Relaxed surfaces of MgAl2O4 (I-42d)

Miller indices refer to the conventional cell with roughly a = 6.6 Å, c = 7.0 Å. A slab's termination, or an adsorbate's site, needn't be the most stable one. Unless it was free, the lattice is the bulk crystal's, which may come from another functional.

A (101) slab (24 Al, 12 Mg and 48 O atoms), relaxed in r2SCAN:
84
Lattice="6.7594 0 0 0 9.5542 0 0 0 28.6513" pbc="T T F"
O 6.352 1.873 7.821
Al 0.019 0.244 7.929
Mg 0.075 4.281 7.992
O 5.503 8.687 8.231
O 0.276 6.259 8.412
O 1.593 9.382 8.359
Mg 3.537 8.941 8.48
O 1.874 4.207 8.617
O 3.49 1.685 8.663
O 5.176 3.949 8.792
O 3.141 7.074 8.829
Al 5.087 2.201 9.021
Al 1.891 5.949 9.097
Al 6.149 7.428 9.387
Al 2.561 2.913 9.571
Al 1.611 0.09 10.147
Al 5.028 4.728 10.342
O 1.445 1.815 10.437
O 5.141 6.481 10.477
O 0.237 8.604 10.511
O 5.248 1.587 10.719
O 3.215 9.152 10.743
O 3.526 3.869 10.792
O 1.701 6.175 10.863
Mg 3.381 7.165 11.03
O 6.504 4.224 11.151
Mg 0.025 2.393 11.601
Al 4.178 0.67 11.821
Al 0.746 5.345 12.041
Mg 6.716 8.281 12.422
Mg 3.331 3.533 12.703
O 3.107 1.604 12.916
O 6.511 6.451 12.999
O 3.635 6.753 13.04
O 5.208 9.381 12.993
O 1.696 4.44 13.214
O 1.581 8.888 13.36
O 0.276 1.954 13.463
O 5.021 4.113 13.529
Al 5.02 5.883 13.725
Al 1.723 1.023 13.9
Al 2.652 7.712 14.155
Al 6.032 3.005 14.496
Al 5.103 0.14 14.751
Al 1.64 4.834 14.926
O 1.641 6.604 15.123
O 3.656 8.763 15.188
O 4.961 1.829 15.291
O 5.076 6.276 15.437
O 0.255 3.964 15.612
O 1.828 1.336 15.658
O 3.131 4.266 15.652
O 6.487 9.113 15.735
Mg 6.711 7.183 15.949
Mg 3.336 2.435 16.229
Al 4.125 5.371 16.61
Al 0.798 0.492 16.831
Mg 3.404 8.324 17.05
O 3.124 6.493 17.5
Mg 0.001 3.552 17.622
O 5.081 4.541 17.788
O 6.595 1.565 17.908
O 0.146 6.847 17.859
O 1.868 9.13 17.933
O 3.617 2.112 18.141
O 1.761 4.236 18.174
O 4.825 8.902 18.215
Al 1.648 5.989 18.309
Al 4.991 1.072 18.505
Al 5.941 7.804 19.08
Al 2.769 3.289 19.265
Al 5.27 4.768 19.554
Al 1.708 8.516 19.631
O 6.52 3.643 19.823
O 1.796 6.768 19.86
O 5.254 6.51 20.034
O 0.11 9.032 19.988
Mg 0.157 1.776 20.171
O 3.656 4.457 20.239
O 4.973 1.335 20.292
O 2.124 2.03 20.421
Al 3.399 0.919 20.722
Mg 3.455 6.436 20.659
O 2.972 8.844 20.831
